Relaxed surfaces of Ca2ZnP2 (Cmc21)

Miller indices refer to the conventional cell with roughly a = 4.0 Å, b = 15.4 Å, c = 7.0 Å. A slab's termination, or an adsorbate's site, needn't be the most stable one. Unless it was free, the lattice is the bulk crystal's, which may come from another functional.

A (130) slab (16 Ca, 16 P and 8 Zn atoms), relaxed in r2SCAN+rVV10:
40
Lattice="6.9459 0 0 0 9.8204 0 0 0 27.135" pbc="T T F"
Ca 3.661 7.788 7.55
P 4.887 5.429 8.145
Zn 2.541 5.028 8.242
Ca 4.64 2.518 8.568
P 1.806 2.869 8.715
P 5.265 9.591 8.781
P 1.498 7.035 9.208
Ca 1.076 0.182 9.303
Zn 6.005 7.411 9.447
Ca 0.036 4.642 10.028
Ca 3.587 5.473 10.822
Zn 2.448 2.647 11.044
P 4.955 3.017 11.394
Ca 4.682 0.002 11.587
P 1.877 0.473 11.978
P 5.452 7.091 11.971
Ca 1.252 7.51 12.352
P 1.491 4.533 12.554
Zn 5.982 4.933 12.869
Ca 0.04 2.132 13.267
Ca 3.513 2.889 13.868
Zn 2.509 0.087 14.266
P 4.964 0.487 14.581
Ca 4.725 7.331 14.783
P 5.35 4.548 15.157
P 1.979 7.75 15.164
Ca 1.209 5.018 15.548
P 1.483 2.003 15.741
Zn 5.921 2.374 16.091
Ca 0.114 9.368 16.313
Ca 3.509 0.378 17.107
Zn 2.532 7.43 17.688
Ca 4.549 4.838 17.832
P 4.971 7.806 17.927
P 5.279 2.151 18.42
P 1.792 5.25 18.354
Ca 1.167 2.503 18.567
Zn 6.014 9.813 18.893
P 1.414 9.412 18.99
Ca 0.188 7.053 19.585

A (001) slab (16 Ca, 16 P and 8 Zn atoms), relaxed in r2SCAN+rVV10 with the first 18 atoms held:
40
Lattice="7.9731 0 0 2.0613 7.8416 0 0 0 28.9118" pbc="T T F"
Ca 4.074 3.121 12.153
Ca 5.105 7.042 12.153
P 1.445 1.716 12.416
P 2.475 5.637 12.416
P 5.44 0.666 12.805
P 6.471 4.587 12.805
Zn 7.08 2.331 13.4
Zn 8.11 6.252 13.4
Ca 1.513 3.794 14.456
Ca 2.544 7.715 14.456
Ca 4.929 0.8 15.626
Ca 5.96 4.721 15.626
P 7.559 2.205 15.889
P 8.59 6.126 15.889
P 3.564 3.255 16.278
P 4.594 7.176 16.278
Zn 1.924 1.59 16.872
Zn 2.955 5.511 16.872
Ca 2.295 7.741 7.608
Ca 6.016 4.679 8.836
P 7.513 2.183 8.937
P 8.523 6.167 8.99
Ca 4.943 0.817 9.124
P 4.513 7.186 9.234
P 3.58 3.267 9.356
Zn 1.847 1.686 9.574
Zn 2.842 5.477 9.678
Ca 8.591 4.016 10.917
Ca 7.6 0.108 10.997
Ca 7.568 0.108 17.841
Ca 8.509 4.048 17.823
Ca 4.017 3.166 19.072
Ca 4.942 7.076 19.228
P 2.397 5.633 19.444
P 5.322 0.694 19.49
P 1.382 1.757 19.451
Zn 7.001 2.231 19.839
Zn 8.072 6.37 19.821
P 6.529 4.568 20.108
Ca 1.132 3.895 21.147

A (021) slab (12 Ca, 12 P and 6 Zn atoms), relaxed in r2SCAN+rVV10 with the first 10 atoms held:
30
Lattice="4.054 0 0 -2.027 10.3782 0 0 0 28.7425" pbc="T T F"
Ca 0 0.407 12.736
P 0 3.202 12.671
Zn 0 8.625 13.26
P 2.027 7.364 13.596
Zn 2.027 2.736 13.891
Ca 0 5.482 14.414
P 2.027 0.281 14.777
Ca 0 1.99 15.984
Ca 2.027 8.859 16.046
P 2.027 4.033 16.072
P 2.027 8.667 7.518
Ca 2.027 5.935 7.714
P 2.027 2.743 8.326
Zn 0 8.434 8.586
Zn 0 3.77 8.683
Ca 0 0.658 9.005
P 0 5.915 9.692
Ca 2.027 7.777 10.743
P 0 9.782 10.944
Ca 2.027 4.198 10.979
P 0 7.798 17.812
Ca 0 5.047 17.923
Zn 2.027 2.842 18.358
P 0 1.58 18.736
Zn 2.027 7.71 19.064
Ca 0 10.055 19.678
P 2.027 4.802 20.151
Ca 0 3.114 20.943
Ca 0 6.859 21.187
P 2.027 8.734 21.19

A (011) slab (16 Ca, 16 P and 8 Zn atoms), relaxed in r2SCAN+rVV10 with the first 15 atoms held:
40
Lattice="4.054 0 0 0 16.9142 0 0 0 27.3086" pbc="T T F"
Ca 0 15.055 11.311
P 2.027 10.19 11.692
P 2.027 0.06 12.018
Zn 0 9.374 12.711
P 0 6.765 12.807
Ca 2.027 4.664 13.465
P 0 13.87 13.843
Zn 2.027 15.175 13.908
Ca 2.027 11.829 14.047
Ca 0 0.477 14.068
Ca 2.027 8.024 14.478
P 0 3.159 14.859
P 0 9.944 15.184
Zn 2.027 2.343 15.878
P 2.027 16.649 15.973
P 0 11.057 7.453
Ca 0 14.52 7.837
Ca 2.027 9.028 7.875
Zn 2.027 12.054 8.025
Ca 2.027 5.154 8.203
P 0 0.262 8.473
P 0 6.991 8.693
Zn 2.027 16.62 9.497
P 2.027 13.755 9.625
Ca 0 11.711 10.431
P 2.027 4.025 10.65
Ca 0 1.876 10.837
Zn 0 5.275 10.808
Ca 2.027 7.468 10.931
Ca 0 14.547 16.615
P 2.027 6.832 17.021
Zn 0 8.134 17.055
Ca 2.027 10.375 17.218
Ca 0 4.627 17.307
Ca 0 1.084 17.798
P 2.027 13.058 18.047
P 2.027 2.889 18.251
Zn 0 12.079 18.714
P 0 9.636 19.103
Ca 2.027 7.909 19.578
